Relaxed structures from a DFT study of H2 adsorbed on bare TiN(100)

They can include metastable forms and reference structures, such as a clean host or a free molecule. Learned potentials proposed many of the starting structures, and made any amorphous part.

A slab (H2N52Ti52), relaxed in r2SCAN+rVV10 with the first 52 atoms held:
106
Lattice="10.77 0 0 0 10.77 0 0 0 23" pbc="T T F"
N 0 0 5
Ti 2.071 0.414 5
N 4.142 0.828 5
Ti 6.213 1.243 5
N 8.285 1.657 5
Ti 10.356 2.071 5
N 1.657 2.485 5
Ti 3.728 2.9 5
N 5.799 3.314 5
Ti 7.87 3.728 5
N 9.941 4.142 5
Ti 1.243 4.557 5
N 3.314 4.971 5
Ti 5.385 5.385 5
N 7.456 5.799 5
Ti 9.527 6.213 5
N 0.828 6.628 5
Ti 2.9 7.042 5
N 4.971 7.456 5
Ti 7.042 7.87 5
N 9.113 8.285 5
Ti 0.414 8.699 5
N 2.485 9.113 5
Ti 4.557 9.527 5
N 6.628 9.941 5
Ti 8.699 10.356 5
Ti 0 0 7.112
N 2.071 0.414 7.112
Ti 4.142 0.828 7.112
N 6.213 1.243 7.112
Ti 8.285 1.657 7.112
N 10.356 2.071 7.112
Ti 1.657 2.485 7.112
N 3.728 2.9 7.112
Ti 5.799 3.314 7.112
N 7.87 3.728 7.112
Ti 9.941 4.142 7.112
N 1.243 4.557 7.112
Ti 3.314 4.971 7.112
N 5.385 5.385 7.112
Ti 7.456 5.799 7.112
N 9.527 6.213 7.112
Ti 0.828 6.628 7.112
N 2.9 7.042 7.112
Ti 4.971 7.456 7.112
N 7.042 7.87 7.112
Ti 9.113 8.285 7.112
N 0.414 8.699 7.112
Ti 2.485 9.113 7.112
N 4.557 9.527 7.112
Ti 6.628 9.941 7.112
N 8.699 10.356 7.112
Ti 2.071 0.413 9.22
N 4.142 0.828 9.238
Ti 6.214 1.242 9.221
N 8.285 1.655 9.239
Ti 10.356 2.069 9.22
N 1.656 2.485 9.238
Ti 3.728 2.9 9.22
N 5.8 3.314 9.238
Ti 7.87 3.731 9.22
N 9.941 4.144 9.239
Ti 1.242 4.557 9.221
N 3.314 4.971 9.238
Ti 5.385 5.386 9.22
N 7.456 5.8 9.239
Ti 9.525 6.223 9.229
N 0.827 6.628 9.239
Ti 2.897 7.042 9.219
N 4.973 7.457 9.24
Ti 7.054 7.872 9.234
N 9.113 8.285 9.23
Ti 0.402 8.697 9.234
N 2.483 9.112 9.24
Ti 4.559 9.527 9.219
N 6.629 9.941 9.239
Ti 8.7 10.346 9.229
N 0 10.769 9.239
Ti 0.002 0.005 11.229
Ti 4.14 0.828 11.229
Ti 8.285 1.658 11.229
Ti 1.657 2.487 11.229
Ti 5.799 3.312 11.229
Ti 9.941 4.141 11.229
Ti 3.316 4.971 11.229
Ti 7.454 5.794 11.229
Ti 0.832 6.624 11.229
Ti 4.97 7.457 11.229
Ti 2.486 9.112 11.229
Ti 6.624 9.945 11.229
Ti 9.113 8.285 11.262
N 2.072 0.416 11.382
N 6.212 1.244 11.383
N 10.356 2.072 11.383
N 3.728 2.9 11.382
N 7.87 3.727 11.383
N 1.244 4.556 11.383
N 5.384 5.384 11.382
N 9.529 6.205 11.377
N 2.901 7.041 11.383
N 7.033 7.868 11.387
N 0.423 8.701 11.387
N 4.555 9.528 11.383
N 8.697 10.364 11.377
H 8.735 8.216 13.478
H 9.479 8.354 13.482

A slab (H2N52Ti52), relaxed in rev-vdW-DF2 with the first 52 atoms held:
106
Lattice="10.7851 0 0 0 10.7851 0 0 0 23.0322" pbc="T T F"
N 0 0 5.007
Ti 2.074 0.415 5.007
N 4.148 0.829 5.007
Ti 6.222 1.245 5.007
N 8.297 1.659 5.007
Ti 10.37 2.074 5.007
N 1.659 2.489 5.007
Ti 3.733 2.904 5.007
N 5.807 3.319 5.007
Ti 7.881 3.733 5.007
N 9.955 4.148 5.007
Ti 1.245 4.563 5.007
N 3.319 4.978 5.007
Ti 5.393 5.393 5.007
N 7.466 5.807 5.007
Ti 9.54 6.222 5.007
N 0.829 6.637 5.007
Ti 2.904 7.052 5.007
N 4.978 7.466 5.007
Ti 7.052 7.881 5.007
N 9.126 8.297 5.007
Ti 0.415 8.711 5.007
N 2.489 9.126 5.007
Ti 4.563 9.54 5.007
N 6.637 9.955 5.007
Ti 8.711 10.37 5.007
Ti 0 0 7.122
N 2.074 0.415 7.122
Ti 4.148 0.829 7.122
N 6.222 1.245 7.122
Ti 8.297 1.659 7.122
N 10.37 2.074 7.122
Ti 1.659 2.489 7.122
N 3.733 2.904 7.122
Ti 5.807 3.319 7.122
N 7.881 3.733 7.122
Ti 9.955 4.148 7.122
N 1.245 4.563 7.122
Ti 3.319 4.978 7.122
N 5.393 5.393 7.122
Ti 7.466 5.807 7.122
N 9.54 6.222 7.122
Ti 0.829 6.637 7.122
N 2.904 7.052 7.122
Ti 4.978 7.466 7.122
N 7.052 7.881 7.122
Ti 9.126 8.297 7.122
N 0.415 8.711 7.122
Ti 2.489 9.126 7.122
N 4.563 9.54 7.122
Ti 6.637 9.955 7.122
N 8.711 10.37 7.122
Ti 2.074 0.414 9.23
Ti 6.223 1.245 9.229
Ti 10.37 2.072 9.228
Ti 3.733 2.904 9.229
Ti 7.882 3.735 9.228
Ti 1.244 4.563 9.229
Ti 5.393 5.393 9.23
Ti 9.539 6.233 9.242
Ti 2.902 7.052 9.228
Ti 7.061 7.883 9.238
N 9.126 8.296 9.244
Ti 0.406 8.709 9.238
Ti 4.565 9.541 9.228
Ti 8.713 10.36 9.242
N 0 -0.001 9.253
N 4.148 0.829 9.252
N 8.297 1.657 9.253
N 1.659 2.489 9.252
N 5.808 3.319 9.252
N 9.955 4.15 9.253
N 3.318 4.978 9.252
N 7.467 5.808 9.252
N 0.829 6.637 9.252
N 4.979 7.467 9.253
N 2.488 9.125 9.253
N 6.638 9.955 9.252
Ti 0.004 0.004 11.243
Ti 4.146 0.83 11.244
Ti 8.297 1.66 11.244
Ti 1.659 2.49 11.243
Ti 5.807 3.317 11.244
Ti 9.955 4.147 11.244
Ti 3.32 4.978 11.244
Ti 7.463 5.803 11.243
Ti 0.835 6.635 11.243
Ti 4.976 7.467 11.243
Ti 2.49 9.126 11.243
Ti 6.632 9.957 11.243
Ti 9.126 8.296 11.273
N 2.075 0.416 11.396
N 6.221 1.245 11.396
N 10.371 2.075 11.397
N 3.733 2.904 11.396
N 7.881 3.732 11.397
N 1.246 4.562 11.396
N 5.392 5.391 11.397
N 9.543 6.214 11.4
N 2.904 7.051 11.397
N 7.045 7.88 11.392
N 0.422 8.713 11.392
N 4.562 9.541 11.397
N 8.709 10.378 11.4
H 9.197 7.91 13.544
H 9.061 8.662 13.55

A slab (H2N52Ti52), relaxed in vdW-DF2 with the first 52 atoms held:
106
Lattice="11.0371 0 0 0 11.0371 0 0 0 23.5704" pbc="T T F"
N 0 0 5.124
Ti 2.122 0.424 5.124
N 4.245 0.849 5.124
Ti 6.367 1.274 5.124
N 8.491 1.698 5.124
Ti 10.613 2.122 5.124
N 1.698 2.547 5.124
Ti 3.821 2.972 5.124
N 5.943 3.396 5.124
Ti 8.065 3.821 5.124
N 10.188 4.245 5.124
Ti 1.274 4.67 5.124
N 3.396 5.094 5.124
Ti 5.519 5.519 5.124
N 7.641 5.943 5.124
Ti 9.763 6.367 5.124
N 0.849 6.792 5.124
Ti 2.972 7.217 5.124
N 5.094 7.641 5.124
Ti 7.217 8.065 5.124
N 9.339 8.491 5.124
Ti 0.424 8.915 5.124
N 2.547 9.339 5.124
Ti 4.67 9.763 5.124
N 6.792 10.188 5.124
Ti 8.915 10.613 5.124
Ti 0 0 7.288
N 2.122 0.424 7.288
Ti 4.245 0.849 7.288
N 6.367 1.274 7.288
Ti 8.491 1.698 7.288
N 10.613 2.122 7.288
Ti 1.698 2.547 7.288
N 3.821 2.972 7.288
Ti 5.943 3.396 7.288
N 8.065 3.821 7.288
Ti 10.188 4.245 7.288
N 1.274 4.67 7.288
Ti 3.396 5.094 7.288
N 5.519 5.519 7.288
Ti 7.641 5.943 7.288
N 9.763 6.367 7.288
Ti 0.849 6.792 7.288
N 2.972 7.217 7.288
Ti 5.094 7.641 7.288
N 7.217 8.065 7.288
Ti 9.339 8.491 7.288
N 0.424 8.915 7.288
Ti 2.547 9.339 7.288
N 4.67 9.763 7.288
Ti 6.792 10.188 7.288
N 8.915 10.613 7.288
Ti 2.123 0.424 9.448
Ti 6.368 1.274 9.448
Ti 10.612 2.121 9.447
Ti 3.821 2.972 9.447
Ti 8.066 3.822 9.447
Ti 1.273 4.669 9.448
Ti 5.518 5.519 9.448
Ti 2.969 7.217 9.447
Ti 4.672 9.764 9.446
N 0 -0.001 9.48
N 4.245 0.849 9.479
N 8.491 1.697 9.481
N 1.697 2.547 9.479
N 5.944 3.396 9.479
N 10.187 4.246 9.481
N 3.396 5.095 9.479
N 7.641 5.944 9.48
Ti 9.762 6.377 9.459
N 0.848 6.792 9.479
N 5.095 7.642 9.481
Ti 7.225 8.067 9.456
N 9.339 8.49 9.472
Ti 0.416 8.913 9.456
N 2.546 9.339 9.481
N 6.793 10.188 9.479
Ti 8.916 10.603 9.46
Ti 0.005 0.005 11.514
Ti 4.242 0.849 11.514
Ti 8.491 1.699 11.515
Ti 1.698 2.55 11.514
Ti 5.943 3.393 11.514
Ti 10.187 4.245 11.515
Ti 3.399 5.094 11.514
Ti 7.637 5.938 11.514
Ti 0.854 6.789 11.513
Ti 5.093 7.642 11.515
Ti 9.339 8.49 11.537
Ti 2.548 9.338 11.515
Ti 6.786 10.191 11.513
N 7.211 8.064 11.649
N 0.43 8.916 11.649
N 2.123 0.425 11.652
N 6.366 1.274 11.652
N 10.613 2.123 11.652
N 3.821 2.972 11.652
N 8.065 3.82 11.652
N 1.274 4.669 11.652
N 5.518 5.518 11.652
N 9.765 6.362 11.656
N 2.972 7.216 11.652
N 4.669 9.764 11.652
N 8.913 10.619 11.656
H 9.414 8.13 14.034
H 9.264 8.856 14.031
